Relaxed structures: I4122 CdAs2(100) on C2/c Y2SiO5(11-1)

2 cells of CdAs2(100) on 1 of Y2SiO5(11-1), with [010] along [1-10]; the film is strained by +1.7% and −0.8% in the plane and −0.7% along its normal. The learned potential PET-MAD placed the film on the substrate, for up to three pairs of terminations. DFT then relaxed up to 6 Å on each side of the interface, with the rest of the substrate held and the rest of the film rigid, and the same atoms of each slab alone.

The interface (48 As, 24 Cd, 80 O, 16 Si and 32 Y atoms), relaxed in r2SCAN+rVV10:
200
Lattice="7.9476 0 0 -0.1044 9.5448 0 0 0 60.48" pbc="T T F"
O 3.548 8.671 7.078
O 0.922 3.661 7.25
Y 4.084 6.621 7.398
O 2.619 1.518 7.854
O 5.452 4.922 7.871
Y 1.409 8.827 7.942
Si 1.235 2.329 8.099
O 0.156 1.09 8.177
O 2.191 6.558 8.281
Y 4.394 0.55 8.655
Y 0.463 5.214 8.712
O 7.532 7.509 8.712
O 5.329 2.5 9.221
O 4.872 7.447 9.227
Si 5.303 4.134 9.275
O 1.173 2.959 9.643
Si 6.354 7.928 9.763
O 2.545 8.983 9.775
O 6.093 9.52 9.987
O 6.704 4.426 10.131
O 3.997 4.655 10.118
Y 7.222 1.972 10.538
Y 3.17 6.748 10.635
O 1.357 5.557 10.796
O 6.557 7.28 11.24
Si 2.288 0.057 11.26
O 0.717 0.311 11.427
O 3.171 1.407 11.427
Y 2.388 3.555 11.378
Y 7.481 5.396 12.046
O 2.825 8.429 12.187
O 0.404 3.325 12.311
O 6.283 1.477 12.546
O 3.729 5.921 12.709
Y 7.011 8.903 12.789
Y 4.277 1.236 13.423
O 3.505 3.375 13.393
O 5.938 4.474 13.397
O 0.182 7.056 13.504
Si 4.364 4.738 13.636
O 5.174 8.804 14
Y 7.342 2.803 14.192
Y 3.345 7.6 14.248
O 2.602 0.195 14.554
O 7.853 0.328 14.716
O 0.321 4.816 14.904
Si 0.208 6.441 15.011
O 4.047 5.287 15.153
O 5.449 1.877 15.27
Si 1.341 0.723 15.412
O 1.228 2.347 15.519
O 1.644 6.836 15.707
O 6.895 6.968 15.869
Y 2.155 4.36 16.231
Y 6.048 9.109 16.175
O 4.218 7.904 16.423
Si 5.132 2.426 16.787
O 1.367 0.107 16.919
O 3.558 2.689 17.026
O 5.992 3.788 17.03
Y 5.219 5.928 17
Y 2.381 7.805 17.634
O 5.768 1.242 17.714
O 3.214 5.686 17.877
O 1.163 3.862 18.137
O 6.556 8.306 18.3
Y 1.995 1.744 18.38
Y 7.105 3.621 19.014
O 6.333 5.761 18.984
O 0.818 6.859 18.988
O 3.01 9.441 19.095
Si 7.192 7.123 19.227
O 0.159 1.645 19.591
Y 6.276 0.44 19.839
Y 2.222 5.189 19.783
O 5.43 2.58 20.145
O 2.732 2.713 20.307
O 3.148 7.202 20.495
Si 3.036 8.826 20.602
O 6.875 7.672 20.744
O 0.329 4.262 20.861
Si 4.168 3.108 21.003
O 4.056 4.732 21.11
O 4.472 9.221 21.298
O 1.775 9.353 21.46
Y 1.032 1.949 21.766
Y 4.982 6.745 21.822
O 7.15 0.744 22.014
Si 0.012 4.811 22.378
O 4.194 2.493 22.51
O 6.386 5.075 22.617
O 0.871 6.173 22.621
Y 0.099 8.313 22.591
Y 5.313 0.645 23.225
O 0.648 3.628 23.305
O 6.041 8.072 23.468
O 3.982 6.216 23.714
O 1.524 1.112 23.861
Y 4.838 4.14 23.967
Y 1.981 5.957 24.595
O 1.191 8.143 24.644
O 3.647 9.236 24.553
O 5.829 2.282 24.722
Si 2.084 9.499 24.795
O 2.993 3.949 25.207
Y 1.161 2.775 25.413
Y 5.053 7.603 25.449
O 0.368 4.897 25.86
O 5.601 5.058 25.934
O 6.324 0.059 25.966
Si 5.976 1.632 26.21
O 1.871 0.576 26.296
O 3.117 6.543 26.334
Si 7.025 5.444 26.673
O 6.975 7.068 26.705
O 7.369 2.242 26.84
O 4.685 1.97 27.138
Y 3.846 4.216 27.294
Y 0.048 8.944 27.259
O 4.209 8.489 27.551
O 2.111 2.958 27.77
Si 3.181 7.236 27.826
Y 3.05 0.712 28.236
O 6.997 4.829 28.186
O 1.819 8.02 28.237
Y 0.23 2.996 28.716
O 3.709 5.943 28.66
O 0.616 0.836 28.947
Cd 5.979 5.907 29.853
As 5.199 2.777 30.303
Cd 7.058 0.755 30.554
As 4.712 7.947 30.655
As 3.502 1.64 31.647
As 6.587 4.097 31.872
As 3.274 6.401 31.908
As 6.266 8.677 32.327
As 4.879 5.205 33.333
As 4.803 0.607 33.492
Cd 2.939 3.352 33.735
Cd 2.777 8.187 33.816
Cd 6.845 2.282 33.984
Cd 6.805 6.819 34.212
As 0.981 0.494 34.407
As 0.995 5.197 34.411
As 2.496 1.684 35.925
As 7.428 4.021 35.929
As 2.444 6.457 35.925
As 7.376 8.793 35.929
As 0.991 2.853 37.443
As 0.939 7.625 37.443
Cd 6.953 1.06 37.89
Cd 2.969 4.649 37.89
Cd 6.9 5.832 37.89
Cd 2.917 9.421 37.89
As 4.961 2.853 38.383
As 4.909 7.626 38.383
As 3.481 1.634 39.9
As 6.444 4.07 39.896
As 3.429 6.407 39.9
As 6.391 8.843 39.896
As 4.991 0.467 41.415
As 4.938 5.239 41.415
Cd 6.969 2.263 41.862
Cd 2.953 3.446 41.861
Cd 6.917 7.035 41.862
Cd 2.901 8.218 41.861
As 1.014 0.467 42.354
As 0.962 5.24 42.354
As 2.496 1.684 43.868
As 7.428 4.021 43.872
As 2.444 6.457 43.868
As 7.376 8.793 43.872
As 0.991 2.853 45.386
As 0.939 7.625 45.386
Cd 6.953 1.06 45.833
Cd 2.969 4.649 45.833
Cd 6.9 5.832 45.833
Cd 2.917 9.421 45.833
As 4.961 2.853 46.326
As 4.909 7.626 46.326
As 3.481 1.634 47.843
As 6.444 4.07 47.839
As 3.429 6.407 47.843
As 6.391 8.843 47.839
As 4.99 0.471 49.341
As 4.937 5.243 49.341
Cd 2.856 3.529 49.653
Cd 2.804 8.302 49.653
Cd 6.92 2.302 49.916
Cd 6.868 7.074 49.916
As 0.924 0.415 50.366
As 0.871 5.188 50.366
As 2.468 1.76 51.746
As 2.416 6.533 51.746
As 7.338 3.999 51.928
As 7.286 8.772 51.928
As 0.819 2.628 53.362
Cd 2.502 4.555 53.387
As 0.767 7.401 53.362
Cd 2.45 9.328 53.387

The strained slab of I4122 CdAs2(100) alone (48 As and 24 Cd atoms), relaxed in r2SCAN+rVV10:
72
Lattice="7.9476 0 0 -0.1044 9.5448 0 0 0 38.4" pbc="T T F"
Cd 6.366 1.195 7.711
As 4.743 3.144 7.713
Cd 6.317 5.968 7.715
As 4.693 7.916 7.712
As 3.35 1.691 9.14
As 3.299 6.462 9.138
As 6.414 4.001 9.338
As 6.361 8.776 9.338
As 4.885 0.56 10.732
As 4.833 5.331 10.731
Cd 2.878 3.435 11.105
Cd 2.827 8.206 11.104
Cd 6.845 2.194 11.44
Cd 6.791 6.967 11.441
As 1.005 0.496 11.731
As 0.952 5.269 11.731
As 2.482 1.721 13.245
As 7.415 4.058 13.249
As 2.43 6.494 13.245
As 7.362 8.83 13.249
As 0.977 2.89 14.764
As 0.925 7.662 14.764
Cd 6.939 1.097 15.21
Cd 2.956 4.686 15.21
Cd 6.887 5.869 15.21
Cd 2.903 9.458 15.21
As 4.948 2.89 15.703
As 4.896 7.663 15.703
As 3.467 1.671 17.221
As 6.43 4.107 17.217
As 3.415 6.444 17.221
As 6.378 8.88 17.217
As 4.977 0.503 18.735
As 4.925 5.276 18.735
Cd 6.955 2.3 19.182
Cd 2.939 3.483 19.182
Cd 6.903 7.072 19.182
Cd 2.887 8.255 19.182
As 1 0.504 19.675
As 0.948 5.277 19.675
As 2.482 1.721 21.188
As 7.415 4.058 21.192
As 2.43 6.494 21.188
As 7.362 8.83 21.192
As 0.977 2.89 22.707
As 0.925 7.662 22.707
Cd 6.939 1.097 23.153
Cd 2.956 4.686 23.153
Cd 6.887 5.869 23.153
Cd 2.903 9.458 23.153
As 4.948 2.89 23.646
As 4.896 7.663 23.646
As 3.467 1.671 25.163
As 6.43 4.107 25.16
As 3.415 6.444 25.163
As 6.378 8.88 25.16
As 4.976 0.508 26.661
As 4.924 5.28 26.661
Cd 2.842 3.566 26.973
Cd 2.79 8.339 26.973
Cd 6.907 2.339 27.236
Cd 6.854 7.111 27.236
As 0.91 0.452 27.687
As 0.858 5.225 27.687
As 2.454 1.797 29.067
As 2.402 6.57 29.067
As 7.325 4.036 29.248
As 7.272 8.809 29.248
As 0.805 2.665 30.682
Cd 2.489 4.592 30.707
As 0.753 7.438 30.682
Cd 2.437 9.365 30.707
